Relaxed structures: amorphous SiO2/HfO2 with an oxide layer of 50% Ba and 50% Cs

Each slab has the added oxide between SiO2 below and HfO2 above. Learned potentials melted, quenched and relaxed it. DFT then relaxed only its middle, for up to 12 steps.

A slab (Ba4Cs4Hf24O102Si24), relaxed in r2SCAN:
158
Lattice="10.5 0 0 0 10.5 0 0 0 30" pbc="T T F"
O 6.931 1.698 5.122
O 7.755 9.486 5.346
O 6.355 4.455 5.352
O 8.863 3.273 5.471
O 6.727 7.056 5.621
O 9.401 7.14 5.709
Si 7.271 3.165 5.766
Si 6.895 0.259 5.924
O 5.298 10.439 5.926
O 0.881 2.665 5.959
O 4.234 6.1 6.036
Si 8.002 7.991 6.008
Si 5.842 5.8 6.167
O 1.516 6.285 6.175
O 3.029 1.208 6.544
Si 10.006 3.238 6.608
O 3.01 3.944 6.566
Si 10.464 6.344 6.715
Si 2.876 5.554 6.76
Si 2.219 2.569 6.878
Si 4.367 0.51 7.129
O 10.113 4.796 7.054
O 7.133 3.147 7.379
O 7.339 0.576 7.482
O 8.03 8.326 7.593
O 6.109 5.636 7.754
O 9.803 2.257 7.927
O 5.075 1.674 8.032
O 10.271 7.116 8.139
O 4.183 9.731 8.091
Si 6.678 1.872 8.249
O 2.779 5.827 8.36
O 1.797 2.549 8.458
Si 8.895 7.682 8.797
O 5.688 7.855 9.129
Si 0.366 2.283 9.15
Si 6.376 6.38 9.181
O 7.983 6.472 9.356
Si 4.405 8.793 9.431
O 6.822 2.119 9.816
O 3.145 7.843 9.792
Si 2.578 6.326 9.867
O 0.759 0.961 10.021
O 9.218 8.63 10.065
O 10.441 3.468 10.152
O 5.869 5.576 10.452
O 1.083 6.346 10.496
O 3.349 5.186 10.722
O 4.607 9.757 10.714
O 8.87 0.93 10.761
Ba 3.748 2.039 10.765
Si 7.621 1.867 11.21
Si 10.366 0.766 11.378
Si 4.772 5.11 11.568
Si 9.923 3.446 11.706
Si 9.353 8.701 11.7
O 8.306 3.244 11.767
O 5.058 3.64 12.033
O 0.021 9.824 12.024
Si 0.61 6.224 12.055
O 6.728 1.052 12.236
O 0.109 2.076 12.329
O 9.934 7.317 12.297
O 10.393 4.794 12.392
O 7.995 9.161 12.41
Si 4.172 9.709 12.364
O 3.415 0.564 12.625
O 3.249 8.415 12.647
O 4.592 6.188 12.756
O 1.87 6.298 13.026
O 5.55 9.482 13.207
Si 7.006 10.225 13.24
Si 3.321 6.993 13.454
O 7.516 0.18 14.64
Cs 6.336 3.592 14.979
O 3.453 7.012 14.999
Cs 2.345 9.838 15.65
Cs 6.218 7.522 15.928
Ba 2.795 4.863 16.553
Cs 9.768 6.326 16.654
Ba 9.387 0.705 16.839
Ba 5.707 0.643 17.07
O 0.719 3.723 17.113
O 7.682 2.768 17.195
O 4.283 3.003 17.248
O 4.354 8.963 17.295
O 0.468 9.183 17.55
O 7.697 9.449 17.655
O 9.333 4.709 18.923
Hf 0.686 3.491 19.037
O 2.587 4.541 19.004
O 5.931 4.504 18.991
O 2.421 7.154 18.958
O 6.006 7.189 19.014
O 2.299 2.019 19.111
O 9.555 2.059 19.068
Hf 7.692 3.398 19.062
Hf 4.191 8.348 19.123
O 6.007 1.946 19.186
Hf 4.235 3.24 19.242
O 9.41 7.561 19.262
Hf 0.877 8.546 19.332
Hf 7.53 8.562 19.4
O 2.756 9.636 19.761
O 5.606 9.678 19.766
O 0.42 10.188 20.411
O 7.954 10.176 20.537
O 0.676 4.856 20.648
Hf 5.949 5.841 20.642
Hf 2.487 5.88 20.645
Hf 9.407 5.979 20.628
Hf 2.263 0.841 20.666
Hf 6.13 0.794 20.761
Hf 9.469 1.002 20.758
O 7.702 4.833 20.817
O 4.222 4.68 20.881
O 4.183 1.747 21.027
O 7.715 2.155 21.125
O 0.775 7.334 21.134
O 4.184 7.27 21.067
O 0.687 2.132 21.2
O 7.622 7.342 21.163
O 2.445 0.906 22.809
O 5.948 0.906 22.808
O 9.443 0.9 22.806
O 9.448 6.15 22.805
O 2.439 6.155 22.807
O 5.946 6.157 22.804
O 2.446 3.431 22.997
O 5.945 3.433 22.995
O 9.445 3.426 23.001
O 2.445 8.681 22.998
O 5.945 8.683 22.996
O 9.447 8.677 22.998
Hf 0.696 2.312 23.29
Hf 4.195 2.315 23.29
Hf 7.694 2.313 23.291
Hf 0.695 7.561 23.291
Hf 4.194 7.567 23.287
Hf 7.694 7.564 23.285
Hf 2.445 4.899 24.389
Hf 5.945 4.9 24.386
Hf 9.445 4.898 24.389
Hf 2.446 10.148 24.39
Hf 5.946 10.149 24.389
Hf 9.445 10.146 24.389
O 0.693 0.938 24.761
O 4.195 0.94 24.761
O 7.696 0.94 24.765
O 0.696 3.747 24.816
O 4.196 3.75 24.815
O 7.692 3.75 24.816
O 0.692 6.188 24.766
O 4.193 6.191 24.757
O 7.694 6.191 24.757
O 0.696 8.997 24.817
O 4.196 8.998 24.817
O 7.694 8.998 24.812

A slab (Ba4Cs4Hf24O102Si24), relaxed in r2SCAN:
158
Lattice="10.5 0 0 0 10.5 0 0 0 30" pbc="T T F"
O 0.493 5.216 5.081
O 2.573 7.153 5.269
O 10.473 7.84 5.524
O 10.097 2.412 5.685
Si 1.056 6.641 5.707
O 5.292 7.533 5.789
O 3.752 9.564 5.821
O 7.954 8.522 5.934
Si 0.107 3.94 6.073
O 7.368 5.939 6.149
Si 3.743 7.962 6.121
O 5.491 1.182 6.287
Si 6.806 7.455 6.404
O 10.063 10.273 6.411
Si 9.496 8.738 6.476
O 2.925 1.389 6.56
Si 4.159 0.345 6.713
O 8.011 1.134 6.821
Si 9.605 1.288 6.793
O 1.523 3.655 6.777
O 6.892 3.44 6.941
O 9.396 4.462 7.011
Si 6.64 1.864 7.218
Si 7.82 4.749 7.174
O 1.114 6.364 7.299
Si 2.595 2.684 7.451
O 3.295 7.754 7.685
O 3.906 3.559 7.77
O 6.683 7.696 8.016
O 9.544 8.254 8.037
O 5.128 5.672 8.238
O 4.412 10.347 8.249
O 10.08 1.79 8.287
Si 2.109 6.927 8.431
O 7.615 5.301 8.693
O 6.284 1.548 8.784
O 2.072 2.208 8.887
Si 4.027 4.717 8.891
Si 6.416 6.373 8.901
O 2.74 5.66 9.205
Si 5.259 0.5 9.527
Si 0.584 2.249 9.477
O 1.198 7.805 9.465
Si 10.079 8.165 9.54
O 0.36 3.768 10.052
O 9.237 6.99 10.218
O 4.497 4.088 10.308
O 4.201 1.474 10.366
O 9.882 9.489 10.406
O 6.618 6.556 10.524
O 5.754 9.861 10.478
O 0.538 1.214 10.701
O 8.613 4.617 11.061
Si 8.135 6.168 11.05
Cs 2.689 9.63 11.235
Si 4.721 2.747 11.273
O 6.331 2.448 11.375
Si 10.184 4.336 11.399
Si 9.936 0.253 11.459
O 8.519 1.044 11.473
O 0.168 5.694 12.212
Si 7.323 1.682 12.368
O 10.342 3.187 12.542
O 8.231 6.618 12.623
O 4.147 2.852 12.743
Cs 5.968 8.53 12.754
O 10.445 10.345 12.893
O 7.85 2.98 13.308
Si 9.654 6.245 13.429
O 6.816 0.681 13.524
Si 9.349 3.29 13.827
Cs 2.066 1.661 14.222
O 9.364 4.862 14.348
O 10.065 7.441 14.349
O 9.782 2.273 14.958
Ba 8.916 10.292 14.971
Ba 5.771 2.764 15.103
O 3.915 4.051 16.101
Cs 3.613 7.317 16.17
Ba 9.661 7.331 16.869
O 7.569 9.035 17.055
O 1.935 2.539 17.228
Ba 9.587 3.426 17.165
Si 2.791 3.943 17.196
O 1.276 8.951 17.237
O 7.355 2.071 17.258
O 1.807 5.264 17.281
O 8.059 5.43 17.659
O 3.312 3.929 18.809
Hf 6.846 9.085 18.827
O 5.588 0.287 18.924
O 5.664 7.309 18.913
O 2.945 0.27 19.01
O 0.418 0.555 19.02
O 2.972 7.394 19.018
Hf 6.924 1.87 19.122
O 0.435 7.138 19.126
Hf 1.682 9.109 19.06
Hf 1.904 2.004 19.243
O 0.678 3.856 19.244
O 6.104 3.858 19.204
Hf 7.039 5.76 19.253
Hf 1.899 5.664 19.351
O 8.161 7.695 19.58
O 8.042 0.032 19.686
O 8.72 2.431 19.968
O 8.601 5.386 20.537
Hf 4.355 0.253 20.592
Hf 9.733 0.502 20.57
Hf 4.59 3.852 20.588
Hf 4.387 7.413 20.596
O 3.325 2.158 20.692
Hf 9.885 3.855 20.724
Hf 9.719 7.199 20.665
O 3.33 5.546 20.784
O 0.159 9.123 20.893
O 3.193 9.082 20.868
O 5.759 9.071 21.022
O 5.827 2.04 21.06
O 0.558 2.073 21.126
O 0.604 5.613 21.134
O 5.819 5.654 21.096
O 4.631 0.346 22.748
O 9.881 0.343 22.744
O 9.883 3.844 22.74
O 9.88 7.343 22.741
O 4.631 3.849 22.75
O 4.63 7.346 22.751
O 1.911 0.342 22.947
O 7.16 0.342 22.934
O 1.912 3.841 22.944
O 7.161 3.842 22.935
O 1.911 7.344 22.946
O 7.157 7.34 22.942
Hf 0.798 2.092 23.229
Hf 6.046 2.091 23.225
Hf 0.798 5.592 23.226
Hf 6.044 5.59 23.233
Hf 0.797 9.091 23.229
Hf 6.046 9.092 23.228
Hf 3.385 0.342 24.335
Hf 8.632 0.34 24.326
Hf 3.383 3.842 24.337
Hf 8.634 3.839 24.325
Hf 3.383 7.342 24.337
Hf 8.635 7.338 24.327
O 4.681 2.095 24.702
O 7.487 2.09 24.749
O 9.929 2.095 24.7
O 4.68 5.593 24.712
O 9.93 5.589 24.697
O 4.683 9.095 24.706
O 7.489 9.093 24.75
O 9.93 9.088 24.7
O 2.238 2.092 24.761
O 2.238 5.593 24.756
O 7.488 5.588 24.755
O 2.239 9.093 24.76

A slab (Ba4Cs4Hf24O102Si24), relaxed in r2SCAN:
158
Lattice="10.5 0 0 0 10.5 0 0 0 30" pbc="T T F"
O 1.396 0.926 5.183
O 4.021 1.155 5.224
O 2.792 8.955 5.229
O 6.609 2.054 5.378
O 0.823 3.657 5.488
Si 2.76 0.124 5.643
O 9.337 1.757 5.63
O 4.261 6.503 5.679
O 4.731 3.863 5.753
Si 0.438 2.083 5.873
Si 5.057 2.26 5.91
O 1.676 6.366 6.077
Si 2.963 7.455 6.06
O 9.622 5.495 6.289
Si 7.914 2.068 6.383
Si 0.707 5.04 6.426
Si 5.08 5.308 6.478
O 6.716 5.609 6.49
O 8.079 3.522 7.087
Si 8.201 5.135 7.059
O 2.84 0.066 7.262
O 0.707 1.94 7.455
O 5.08 1.998 7.523
O 3.342 8.028 7.537
O 7.493 1.018 7.574
O 5.368 9.921 7.837
O 1.086 4.467 7.939
O 4.499 5.243 8.007
Si 3.788 9.513 8.03
O 8.19 8.639 8.185
Si 6.01 0.874 8.252
O 8.447 5.785 8.516
Si 0.792 3.009 8.658
O 6.25 7.088 9.021
Si 7.851 7.212 8.969
Si 5.038 6.026 9.368
O 9.98 2.745 9.572
O 2.077 2.763 9.602
Si 8.619 9.298 9.64
O 3.477 9.448 9.634
O 9.609 0.058 9.663
O 5.816 1.254 9.794
O 3.835 6.871 10.057
O 8.87 7.724 10.223
O 5.725 5.014 10.401
Si 9.487 1.488 10.498
O 7.327 9.7 10.485
Si 3.793 8.337 10.792
O 8.018 1.894 10.969
Si 6.442 1.647 11.238
Si 2.396 3.05 11.162
O 3.55 4.105 11.311
O 5.223 8.588 11.465
O 10.337 1.239 11.835
Si 5.105 4.393 11.797
Ba 0.097 6.18 11.772
O 5.816 2.933 11.903
O 1.017 3.6 11.944
Si 6.507 9.428 11.878
O 2.692 8.334 11.974
O 2.438 1.705 12.092
O 6.183 0.457 12.317
Si 0.93 2.06 12.734
O 8.54 6.258 13.028
O 7.388 8.74 12.99
O 5.162 5.202 13.112
Si 2.777 8.152 13.649
O 9.843 8.479 13.634
Si 8.385 7.676 13.749
O 1.528 6.984 13.845
O 0.646 2.078 14.253
O 4.118 7.904 14.373
O 1.765 9.277 14.396
Si 0.58 8.147 14.663
Cs 2.657 4.41 14.971
Ba 8.9 1.022 15.17
Ba 6.594 5.233 15.231
O 7.913 7.565 15.258
O 4.932 3.263 16.053
O 0.166 7.719 16.102
Cs 5.746 9.509 16.551
O 7.692 3.106 16.693
Cs 2.367 1.119 16.921
O 8.916 9.695 16.896
O 10.032 1.835 17.168
Hf 8.763 7.548 17.21
O 9.457 5.61 17.267
O 6.76 6.846 17.457
Cs 2.812 7.419 17.524
Hf 5.88 2.874 17.634
Hf 9.297 3.668 17.944
O 4.986 1.231 18.214
Hf 9.554 0.386 18.529
O 5.219 4.47 18.607
O 0.471 9.347 18.703
O 0.668 3.878 18.914
O 7.742 10.276 19.112
O 7.887 4.599 19.212
Hf 6.496 6.192 19.333
O 8.48 7.537 19.297
O 4.364 9.36 19.279
O 8.727 2.227 19.407
O 0.737 1.169 19.842
O 4.391 6.347 19.838
Ba 0.267 6.3 20.046
O 3.225 2.473 20.145
Hf 4.631 0.819 20.177
O 5.899 2.5 20.437
Hf 4.389 4.183 20.471
O 2.172 7.96 20.525
Hf 1.123 9.724 20.519
Hf 1.17 3.011 20.591
Hf 7.744 9.078 20.59
O 6.281 7.689 20.686
Hf 7.803 3.332 20.796
Hf 4.204 8.139 20.793
O 2.496 4.685 21.112
O 9.658 9.729 21.133
O 9.754 4.108 21.216
O 6.274 4.881 21.15
O 6.072 10.22 21.197
O 2.945 10.373 21.172
O 0.922 1.204 22.761
O 4.432 1.204 22.763
O 7.922 1.205 22.764
O 0.926 6.455 22.761
O 4.43 6.453 22.762
O 7.924 6.455 22.762
O 0.926 3.924 22.95
O 4.428 3.923 22.952
O 7.931 3.925 22.954
O 0.922 9.176 22.965
O 4.426 9.175 22.962
O 7.92 9.174 22.963
Hf 2.678 5.038 23.239
Hf 6.179 5.041 23.239
Hf 9.678 5.039 23.241
Hf 2.674 10.286 23.245
Hf 9.671 10.288 23.248
Hf 6.174 10.291 23.251
Hf 0.924 2.452 24.344
Hf 4.426 2.452 24.346
Hf 7.926 2.453 24.348
Hf 0.923 7.698 24.351
Hf 4.425 7.699 24.351
Hf 7.921 7.699 24.352
O 2.674 1.153 24.718
O 6.175 1.156 24.727
O 9.672 1.153 24.72
O 2.674 6.399 24.717
O 6.175 6.401 24.721
O 9.675 6.401 24.719
O 2.675 3.594 24.764
O 6.177 3.599 24.765
O 9.679 3.597 24.77
O 2.674 8.842 24.773
O 6.171 8.846 24.779
O 9.67 8.843 24.775

A slab (Ba4Cs4Hf24O102Si24), relaxed in r2SCAN:
158
Lattice="10.5 0 0 0 10.5 0 0 0 30" pbc="T T F"
O 7.506 3.908 5.04
O 5.923 6.235 5.229
O 10.264 2.8 5.317
Si 8.931 3.667 5.826
Si 6.281 4.722 5.801
O 1.143 0.468 5.947
O 4.933 3.802 5.873
O 3.517 6.931 5.858
O 5.306 8.948 5.871
O 2.437 2.69 5.954
O 9.44 5.187 6.136
Si 5.055 7.336 6.095
O 4.754 1.205 6.165
Si 0.943 2.064 6.232
O 1.452 8.335 6.353
Si 3.985 2.627 6.502
O 1.377 5.684 6.678
Si 4.836 10.209 6.83
Si 2.263 7.018 6.862
Si 1.723 9.815 6.932
O 8.547 2.899 7.209
O 6.855 5.044 7.29
O 3.308 9.922 7.257
Si 10.419 5.594 7.357
O 5.298 7.05 7.682
O 0.447 2.175 7.802
O 3.798 2.827 8.106
O 10.167 6.987 8.133
O 5.816 10.239 8.136
Si 6.586 6.3 8.274
O 7.691 7.498 8.339
Si 9.658 3 8.387
O 2.628 7.058 8.442
O 1.031 9.946 8.354
O 10.247 4.505 8.539
Si 9.041 7.457 9.198
Si 5.807 0.088 9.731
O 9.328 2.186 9.718
Si 3.879 2.603 9.7
O 9.327 9.009 9.657
O 6.376 5.904 9.811
Si 0.397 9.492 9.784
O 4.624 1.18 9.962
Si 2.349 7.321 9.983
O 7.104 0.965 10.226
O 4.458 4.017 10.341
O 0.953 8.037 10.286
O 7.532 3.786 10.359
O 8.83 6.341 10.383
O 2.489 2.482 10.527
Si 7.991 2.263 10.622
O 2.361 5.847 10.627
O 3.394 8.351 10.647
O 5.755 9.17 10.586
Si 7.511 5.362 10.865
O 0.651 0.037 10.982
Si 3.681 5.126 11.265
Si 4.759 8.09 11.479
O 4.646 6.386 11.638
O 8.385 2.194 12.178
Si 2.687 2.636 12.163
O 7.445 5.518 12.422
O 2.906 4.281 12.465
Si 0.866 0.409 12.569
O 1.239 2.036 12.697
Cs 8.046 8.407 12.749
O 3.923 1.939 12.798
O 4.993 8.498 12.977
Cs 10.286 4.687 13.147
O 9.848 0.293 13.24
Si 8.656 1.369 13.529
O 1.797 10.027 13.489
O 7.359 0.625 14.139
Ba 4.697 0.165 14.18
Cs 2.626 7.382 14.542
O 9.074 2.329 14.755
Cs 6.966 5.308 15.417
Ba 0.739 0.269 16.056
Hf 7.613 1.509 16.096
O 3.335 9.829 16.222
O 10.449 5.32 16.271
O 5.727 1.798 16.379
O 5.926 8.3 16.706
O 8.402 10.331 16.803
O 8.778 7.242 16.928
O 1.115 2.642 17.064
O 8.341 2.993 17.23
Ba 3.663 3.074 17.295
Si 10.236 6.592 17.264
O 0.798 7.837 17.335
Hf 7.592 8.695 17.601
Hf 10.139 3.679 17.725
Hf 4.385 9.274 17.704
O 3.31 7.839 18.536
O 10.274 5.65 18.674
O 6.214 10.066 18.707
O 0.24 0.117 18.763
O 3.048 10.393 18.844
O 6.543 5.019 18.92
O 3.181 5.058 19.091
Hf 1.278 8.897 19.102
O 9.721 2.781 19.548
O 7.509 7.899 19.511
Ba 7.016 2.666 19.749
O 4.28 2.453 19.817
O 10.051 8.148 19.755
Hf 3.512 6.785 20.268
Hf 10.394 1.144 20.411
Hf 6.716 6.194 20.364
Hf 3.247 0.834 20.532
O 1.76 2.327 20.485
Hf 6.665 9.461 20.543
Hf 3.078 3.875 20.634
Hf 10.4 6.443 20.59
O 1.765 7.62 20.619
O 5.259 7.782 20.575
O 8.415 0.088 20.941
O 8.549 5.54 21.046
O 1.525 5.152 21.116
O 4.833 5.176 21.1
O 1.485 10.349 21.062
O 5.02 10.495 21.117
O 3.256 1.338 22.716
O 6.757 1.342 22.716
O 10.257 1.337 22.718
O 3.255 6.586 22.7
O 6.753 6.59 22.7
O 10.259 6.586 22.704
O 3.256 4.056 22.901
O 6.758 4.061 22.903
O 10.26 4.056 22.899
O 3.256 9.311 22.908
O 6.758 9.315 22.911
O 10.256 9.311 22.907
Hf 1.509 5.173 23.182
Hf 5.006 5.172 23.182
Hf 8.51 5.173 23.18
Hf 1.506 10.425 23.199
Hf 5.006 10.425 23.198
Hf 8.508 10.426 23.201
Hf 3.257 2.588 24.299
Hf 6.758 2.59 24.298
Hf 10.259 2.59 24.298
Hf 3.255 7.832 24.29
Hf 6.756 7.833 24.29
Hf 10.256 7.834 24.291
O 1.51 1.291 24.675
O 5.008 1.291 24.674
O 8.508 1.293 24.675
O 1.507 3.735 24.717
O 5.006 3.734 24.715
O 8.51 3.735 24.713
O 1.51 6.537 24.659
O 5.005 6.535 24.657
O 8.505 6.538 24.653
O 1.504 8.978 24.721
O 5.005 8.977 24.719
O 8.507 8.979 24.722

A slab (Ba4Cs4Hf24O102Si24), relaxed in r2SCAN:
158
Lattice="10.5 0 0 0 10.5 0 0 0 30" pbc="T T F"
O 0.204 5.249 5.197
O 2.096 7.242 5.33
O 9.776 2.42 5.452
O 7.37 8.236 5.535
O 7.091 1.838 5.597
O 10 7.893 5.552
O 4.869 7.239 5.666
O 8.949 10.359 5.661
Si 0.604 6.722 5.817
Si 10.411 3.842 6.034
Si 8.625 1.405 6.083
Si 8.78 8.806 6.134
O 4.255 3.054 6.202
Si 3.409 7.758 6.175
O 3.461 9.398 6.199
Si 6.324 7.329 6.388
Si 5.748 2.313 6.485
O 1.421 3.504 6.617
O 7.015 5.874 6.577
O 9.135 4.276 6.946
O 5.224 0.851 7.006
Si 2.862 2.906 7.123
Si 3.783 0.12 7.23
O 2.651 1.291 7.193
O 6.499 3.457 7.357
Si 7.624 4.631 7.401
O 0.657 6.54 7.435
O 8.755 1.414 7.727
O 3.221 7.095 7.653
O 8.639 8.682 7.782
O 6.136 8.044 7.851
Si 1.826 6.92 8.476
O 3.176 3.6 8.582
Si 7.291 8.768 8.741
O 3.758 9.966 8.691
O 7.843 4.937 8.964
O 7.026 10.352 8.989
Si 8.105 1.089 9.195
O 1.776 8.316 9.301
O 4.91 5.671 9.446
O 2.144 5.739 9.507
Si 3.495 4.834 9.665
O 7.455 2.447 9.806
Si 3.184 8.984 9.877
Ba 1.723 1.527 10.015
O 6.993 7.75 10.034
O 9.304 0.561 10.13
Si 8.121 3.91 10.207
O 4.375 8.021 10.337
Si 5.56 6.911 10.36
O 9.692 3.693 10.477
O 4.13 1.758 10.992
O 3.451 4.29 11.149
O 2.712 9.772 11.188
O 7.557 4.667 11.501
Si 9.33 0.38 11.817
O 1.2 2.836 11.833
Si 4.121 2.997 11.944
O 5.705 6.353 11.877
O 0.384 10.391 11.939
Si 10.209 3.271 12.056
O 9.233 1.916 12.364
O 8.238 9.92 12.384
O 5.521 3.637 12.479
Si 1.722 9.705 12.543
Si 6.368 5 12.574
Cs 9.286 7.132 12.743
Cs 5.467 10.127 13.008
O 9.831 4.318 13.171
O 1.52 8.309 13.203
O 3.354 2.783 13.342
O 2.423 0.257 13.558
Cs 2.153 5.394 14.012
O 6.829 5.289 14.082
Si 2.711 1.69 14.326
Ba 8.281 2.963 14.73
O 1.396 2.223 15.055
O 3.908 1.387 15.366
O 4.66 6.574 15.654
Ba 0.805 8.812 15.748
O 9.57 0.78 15.983
O 0.308 6.424 16.008
Hf 6.412 5.589 16.243
O 10.153 3.816 16.5
O 5.516 9.951 16.519
O 6.616 3.636 16.655
O 8.355 5.708 16.741
Hf 0.347 1.983 16.778
Hf 4.67 8.154 16.821
Si 9.951 5.409 16.927
O 2.97 9.329 17.022
Hf 4.045 0.664 17.185
O 6.6 7.579 17.23
O 2.07 1.227 17.568
Ba 7.927 9.993 17.579
O 5.653 5.338 18.204
O 5.367 1.842 18.282
O 0.095 9.007 18.367
O 10.334 5.418 18.542
O 10.349 1.195 18.691
Hf 6.599 3.636 18.734
O 4.587 7.823 18.764
Hf 1.479 10.312 19.055
O 8.522 3.176 19.199
Hf 6.508 6.931 19.278
O 3.614 0.16 19.422
O 8.146 8.156 19.605
Cs 2.854 5.093 19.841
O 7.548 5.323 19.84
O 7.413 0.872 19.858
O 2.005 8.655 20.113
Hf 5.391 1.197 20.199
Hf 9.448 4.841 20.229
Hf 9.987 8.332 20.218
Hf 9.252 1.572 20.315
Hf 3.961 8.631 20.44
O 5.63 3.126 20.616
O 0.012 10.287 20.766
O 10.46 3.176 20.859
O 0.01 6.543 20.862
O 5.283 6.94 20.864
O 5.47 9.872 20.945
O 4.073 1.4 22.499
O 9.324 1.401 22.498
O 4.073 4.9 22.501
O 9.324 4.899 22.496
O 4.073 8.399 22.497
O 9.322 8.405 22.497
O 1.352 1.404 22.693
O 6.602 1.397 22.698
O 1.352 4.903 22.695
O 6.6 4.896 22.695
O 1.351 8.405 22.69
O 6.601 8.401 22.696
Hf 5.486 3.147 22.984
Hf 0.238 3.153 22.981
Hf 5.487 6.649 22.983
Hf 0.237 6.654 22.978
Hf 5.487 10.149 22.984
Hf 0.234 10.154 22.979
Hf 2.821 1.401 24.084
Hf 8.074 1.399 24.086
Hf 2.823 4.902 24.086
Hf 8.074 4.898 24.081
Hf 2.821 8.402 24.081
Hf 8.073 8.402 24.084
O 4.118 3.15 24.458
O 6.927 3.15 24.511
O 1.676 3.154 24.51
O 9.369 3.153 24.454
O 6.929 6.648 24.506
O 1.677 6.654 24.505
O 4.12 6.653 24.457
O 9.37 6.654 24.451
O 4.112 10.149 24.452
O 1.67 10.153 24.509
O 6.922 10.15 24.517
O 9.365 10.154 24.453

A slab (Ba4Cs4Hf24O102Si24), relaxed in r2SCAN:
158
Lattice="10.5 0 0 0 10.5 0 0 0 30" pbc="T T F"
O 7.592 0.254 5.266
O 5.003 0.852 5.256
O 8.409 8.034 5.271
O 2.281 0.068 5.543
O 10.147 10.115 5.492
O 7.334 5.437 5.643
O 4.732 4.597 5.706
O 6.743 2.852 5.812
Si 8.635 9.6 5.794
Si 6.46 1.243 5.926
O 3.147 2.494 6.009
O 2.041 4.934 5.98
Si 3.574 0.929 6.055
O 9.927 5.965 6.076
Si 8.407 6.592 6.102
Si 6.264 4.363 6.261
Si 3.355 4.049 6.394
Si 0.918 10.482 6.441
Si 0.693 5.272 6.847
O 0.814 1.424 7.163
O 8.428 9.501 7.403
O 3.861 0.274 7.53
O 6.341 0.931 7.519
O 0.218 3.897 7.512
O 7.872 6.981 7.594
O 0.94 9.397 7.645
O 5.873 8.886 7.71
O 6.105 4.55 7.893
O 3.555 4.084 8.02
O 1.153 6.205 8.075
Si 7.405 8.448 8.098
Si 5.293 10.36 8.171
Si 0.314 2.493 8.253
O 9.287 2.164 8.646
Si 4.897 4.13 8.934
Si 0.549 9.429 9.234
O 5.363 2.73 9.628
Si 1.058 6.576 9.62
O 1.192 2.511 9.65
O 0.2 7.945 9.718
O 7.491 8.431 9.711
O 9.758 10.332 9.675
O 5.127 10.393 9.762
Si 9.049 1.26 9.955
O 1.826 9.952 10.092
O 4.543 5.048 10.17
O 2.519 6.763 10.249
O 5.028 7.531 10.192
O 7.5 1.324 10.325
O 0.169 5.449 10.362
Si 6.476 7.831 10.831
Si 6.356 2.366 10.855
Si 3.997 6.424 10.858
O 9.783 1.881 11.278
Si 0.836 2.369 11.251
Si 5.154 10.321 11.371
O 7.155 6.53 11.5
O 6.876 3.72 11.562
Si 2.108 10.129 11.679
O 6.192 9.133 11.844
O 5.566 1.333 11.884
O 1.729 1.218 11.992
Si 0.066 5.172 11.952
O 3.698 9.991 11.994
O 0.92 3.742 12.127
O 9.035 4.901 12.374
Si 7.398 5.125 12.355
O 4.125 6.32 12.406
O 1.275 9.085 12.579
O 0.734 6.368 12.769
Cs 8.852 10.056 13.236
Cs 4.209 3.622 13.65
Si 1.095 7.757 13.657
O 6.763 5.224 13.784
O 2.46 7.507 14.419
Ba 5.125 7.384 14.572
O 10.371 8.048 14.641
O 6.769 9.48 15.152
Cs 8.844 3.597 15.259
Cs 2.928 10.278 15.54
O 6.069 2.303 15.815
Hf 6.886 0.524 16.316
Ba 1.635 5.965 16.353
O 8.795 0.867 16.473
O 4.105 7.899 16.845
Ba 8.655 8.132 16.821
O 3.969 4.707 17.091
O 9.613 5.686 17.17
O 1.026 0.742 17.448
O 3.823 1.799 17.41
Hf 5.155 3.195 17.411
O 6.71 10.257 18.061
Hf 9.826 1.103 18.334
O 7.027 3.436 18.401
O 9.644 3.091 18.646
O 1.9 3.464 18.721
Hf 8.685 4.882 18.723
O 7.564 6.64 18.677
O 2.238 6.674 18.654
Hf 3.804 7.98 18.714
Hf 2.395 1.382 18.779
O 3.281 9.996 18.794
O 9.129 9.864 19.054
Hf 3.294 4.927 19.212
O 4.698 3.471 19.495
O 4.756 6.309 19.557
O 0.583 1.491 19.93
O 5.528 8.726 19.939
Hf 7.276 10.112 19.988
O 10.053 5.182 20.146
O 5.617 0.991 20.176
Hf 6.464 2.893 20.34
Hf 0.642 3.503 20.338
Hf 6.537 6.809 20.338
Ba 0.265 7.791 20.366
O 7.952 1.462 20.743
O 7.341 4.843 20.727
Hf 4.14 10.176 20.654
O 2.97 1.292 20.807
O 2.293 4.731 20.887
O 7.861 8.318 20.888
O 2.897 8.494 20.857
O 1.21 3.122 22.477
O 6.458 3.126 22.488
O 1.207 6.626 22.481
O 6.454 6.628 22.494
O 1.205 10.117 22.477
O 6.453 10.121 22.49
O 3.739 3.122 22.678
O 8.986 3.124 22.682
O 3.737 6.622 22.675
O 8.983 6.623 22.682
O 3.734 10.119 22.683
O 8.982 10.119 22.686
Hf 2.625 1.37 22.96
Hf 7.873 1.371 22.972
Hf 2.623 4.871 22.96
Hf 7.871 4.872 22.975
Hf 2.62 8.37 22.963
Hf 7.867 8.371 22.976
Hf 5.208 3.12 24.072
Hf 10.463 3.12 24.065
Hf 5.203 6.621 24.075
Hf 10.458 6.62 24.068
Hf 5.207 10.119 24.075
Hf 10.462 10.117 24.067
O 1.256 1.368 24.431
O 6.503 1.373 24.443
O 1.256 4.867 24.434
O 6.503 4.868 24.449
O 1.256 8.373 24.441
O 4.061 1.372 24.494
O 9.316 1.371 24.494
O 4.06 4.873 24.491
O 9.315 4.874 24.496
O 4.06 8.367 24.494
O 6.503 8.375 24.454
O 9.314 8.368 24.498
